Relaxed surfaces of Nd4Ni3Ga (Pmm2)

Miller indices refer to the conventional cell with roughly a = 3.9 Å, b = 4.4 Å, c = 10.8 Å. A slab's termination, or an adsorbate's site, needn't be the most stable one. Unless it was free, the lattice is the bulk crystal's, which may come from another functional.

A (001) slab (1 Ga, 4 Nd and 3 Ni atoms), relaxed in r2SCAN with the first 4 atoms held:
8
Lattice="3.9166 0 0 0 4.4049 0 0 0 23.6632" pbc="T T F"
Nd 0 0 6.593
Ga 1.958 2.202 7.316
Ni 1.958 0 8.693
Nd 0 2.202 9.626
Nd 1.958 0 11.851
Ni 0 2.202 12.621
Ni 0 0 13.813
Nd 1.958 2.202 14.636

A (001) slab with O added as an adsorbate (4 Ga, 16 Nd, 12 Ni and 1 O atoms), relaxed in r2SCAN with the first 16 atoms held:
33
Lattice="0 8.8098 0 -7.8332 -4.4049 0 0 0 23.6632" pbc="T T F"
Nd -3.917 0 6.593
Nd 0 0 6.593
Nd -3.917 4.405 6.593
Nd 0 4.405 6.593
Ga -5.875 -2.202 7.316
Ga -5.875 2.202 7.316
Ga -1.958 2.202 7.316
Ga -1.958 6.607 7.316
Ni -5.875 0 8.693
Ni -1.958 0 8.693
Ni -5.875 4.405 8.693
Ni -1.958 4.405 8.693
Nd -3.917 -2.202 9.626
Nd -3.917 2.202 9.626
Nd 0 2.202 9.626
Nd 0 6.607 9.626
Nd -5.935 -0.024 11.895
Nd -1.986 0.011 11.858
Nd -5.847 4.416 11.858
Nd -1.898 4.381 11.895
Ni 0 2.129 12.471
Ni -3.966 2.176 12.65
Ni -3.867 6.581 12.65
Ni 0 6.544 12.666
Ni 0 8.737 13.749
Ni -3.98 -0.06 13.796
Ni -3.853 4.345 13.796
Ni 0 4.526 14.057
Nd -5.867 2.235 14.663
Nd -1.967 6.64 14.663
Nd -5.977 -2.214 14.758
Nd -1.856 2.191 14.758
O 0 3.242 15.444

A (001) slab with O added as an adsorbate (4 Ga, 16 Nd, 12 Ni and 1 O atoms), relaxed in r2SCAN with the first 16 atoms held:
33
Lattice="0 8.8098 0 -7.8332 -4.4049 0 0 0 23.6632" pbc="T T F"
Nd -3.917 0 6.593
Nd 0 0 6.593
Nd -3.917 4.405 6.593
Nd 0 4.405 6.593
Ga -5.875 -2.202 7.316
Ga -5.875 2.202 7.316
Ga -1.958 2.202 7.316
Ga -1.958 6.607 7.316
Ni -5.875 0 8.693
Ni -1.958 0 8.693
Ni -5.875 4.405 8.693
Ni -1.958 4.405 8.693
Nd -3.917 -2.202 9.626
Nd -3.917 2.202 9.626
Nd 0 2.202 9.626
Nd 0 6.607 9.626
Nd -5.858 -0.028 11.889
Nd -1.975 0.028 11.889
Nd -5.858 4.433 11.889
Nd -1.975 4.377 11.889
Ni 0 2.202 12.626
Ni 0 6.607 12.589
Ni -3.953 2.202 12.683
Ni -3.88 6.607 12.683
Ni 0 4.444 13.715
Ni 0 8.771 13.715
Ni -3.917 0 13.842
Ni -3.917 4.405 13.842
Nd -5.874 2.202 14.647
Nd -1.959 6.607 14.647
Nd -6.09 -2.202 14.952
Nd -1.744 2.202 14.952
O 0 2.202 16.21
